Relaxed point defects in Pd7Se2 (P21/c)

Each is one defect in a periodic cell, named by the atoms that it adds and removes. Nearby atoms may have rearranged, and its site needn't be the most stable one. Unless it was free, the lattice is the bulk crystal's, which may come from another functional.

One Pd vacancy (Pd55Se16), relaxed in r2SCAN:
71
Lattice="0 -10.7439 0 -0.6017 5.3719 9.4655 -11.7928 16.1158 9.4621" pbc="T T T"
Pd -0.49 -7.238 1.971
Pd -0.527 -1.863 1.98
Pd -2.825 -3.215 3.323
Pd -2.827 2.158 3.26
Se -4.305 -1.241 3.599
Se -4.309 4.123 3.6
Pd -1.906 -5.83 4.025
Pd -1.915 -0.438 4.042
Pd -0.303 2.651 4.737
Pd -4.314 0.452 5.417
Pd -4.285 5.833 5.412
Se -1.907 -4.147 5.858
Se -1.927 1.227 5.879
Pd -3.377 -2.161 6.136
Pd -3.382 3.22 6.131
Pd -0.838 -6.215 6.669
Pd -6.456 -0.758 6.681
Pd -0.845 -0.838 6.69
Pd -6.364 4.539 6.705
Pd -5.681 1.857 7.496
Pd -5.694 7.235 7.492
Pd -3.123 5.905 8.048
Pd -3.15 0.531 8.052
Pd -8.708 5.918 8.068
Pd -8.765 11.28 8.105
Se -10.148 3.903 8.194
Se -4.615 -1.458 8.288
Se -4.563 3.889 8.321
Se -10.199 9.269 8.278
Pd -2.216 -2.228 8.763
Pd -2.189 3.12 8.772
Pd -7.799 3.156 8.764
Pd -7.799 8.533 8.765
Pd -11.707 5.308 9.449
Pd -6.179 0.013 9.468
Pd -6.155 5.364 9.461
Pd -11.77 10.743 9.455
Pd -10.186 7.621 10.126
Pd -4.582 7.634 10.144
Pd -10.202 13.052 10.104
Pd -4.57 2.252 10.179
Se -2.185 1.444 10.623
Se -7.768 6.83 10.571
Se -2.158 6.81 10.559
Se -7.816 12.206 10.587
Pd -3.654 -0.531 10.894
Pd -9.226 4.857 10.899
Pd -3.652 4.859 10.908
Pd -9.272 10.213 10.908
Pd -6.717 3.519 11.439
Pd -6.715 8.895 11.427
Pd -5.97 6.205 12.225
Pd -11.547 11.556 12.238
Pd -5.974 11.578 12.234
Pd -11.575 16.936 12.221
Pd -9.034 7.501 12.703
Pd -9.029 12.903 12.741
Se -10.469 14.893 13.034
Se -10.474 9.48 13.091
Pd -8.105 4.973 13.532
Pd -8.112 10.312 13.485
Pd -6.557 8.053 14.195
Pd -12.081 13.433 14.192
Pd -6.547 13.433 14.212
Pd -10.486 11.179 14.891
Pd -10.504 16.529 14.904
Se -8.209 6.676 15.391
Se -8.119 11.917 15.356
Pd -9.543 13.937 15.607
Pd -11.875 17.958 16.93
Pd -11.894 12.577 16.959

One Se vacancy (Pd56Se15), relaxed in r2SCAN:
71
Lattice="0 -10.7439 0 -0.6017 5.3719 9.4655 -11.7928 16.1158 9.4621" pbc="T T T"
Pd -0.507 -7.237 1.918
Pd -0.541 -1.831 2.001
Pd -2.788 2.172 3.226
Pd -2.865 -3.205 3.274
Se -4.251 4.163 3.532
Se -4.322 -1.255 3.679
Pd -1.869 -5.786 4.008
Pd -1.904 -0.366 4.072
Pd -0.386 -2.703 4.737
Pd -5.84 2.721 4.729
Pd -4.278 5.812 5.394
Pd -4.257 0.487 5.458
Se -1.885 -4.238 5.936
Se -1.824 1.273 5.961
Pd -3.333 -2.179 6.103
Pd -3.29 3.248 6.184
Pd -6.436 -0.791 6.678
Pd -0.793 -0.835 6.699
Pd -6.399 4.53 6.73
Pd -0.708 -6.21 6.781
Pd -5.729 1.871 7.508
Pd -5.615 7.218 7.482
Pd -8.944 5.666 8.026
Pd -3.139 0.555 8.066
Pd -3.075 5.891 8.106
Pd -8.753 11.327 8.054
Se -4.613 -1.431 8.309
Se -4.558 3.89 8.334
Se -10.134 9.284 8.297
Pd -2.208 -2.208 8.741
Pd -7.798 8.408 8.718
Pd -7.885 3.211 8.768
Pd -2.096 3.151 8.803
Pd -11.573 5.245 9.43
Pd -11.734 10.78 9.424
Pd -6.194 5.372 9.45
Pd -6.263 10.741 9.464
Pd -10.252 13.156 10.018
Pd -4.58 2.219 10.138
Pd -10.14 7.599 10.146
Pd -4.564 7.608 10.125
Se -2.079 6.736 10.475
Se -7.9 12.291 10.531
Se -2.173 1.469 10.592
Se -7.788 6.799 10.629
Pd -3.652 -0.523 10.843
Pd -9.209 4.802 10.836
Pd -3.66 4.872 10.944
Pd -9.221 10.218 10.874
Pd -6.677 3.519 11.434
Pd -6.723 8.874 11.428
Pd -5.946 6.203 12.24
Pd -11.533 11.612 12.181
Pd -6.017 11.572 12.2
Pd -11.538 16.938 12.192
Pd -9.039 12.932 12.7
Pd -9.017 7.548 12.794
Se -10.479 9.545 12.996
Se -10.507 14.878 13.099
Pd -8.102 4.962 13.5
Pd -8.108 10.343 13.575
Pd -12.072 8.083 14.17
Pd -6.607 13.378 14.22
Pd -10.525 11.206 14.84
Pd -10.492 16.602 14.897
Se -8.137 6.697 15.323
Se -8.186 11.925 15.522
Pd -9.574 13.984 15.534
Pd -9.623 8.649 15.723
Pd -11.782 18.091 16.949
Pd -11.856 12.597 16.988
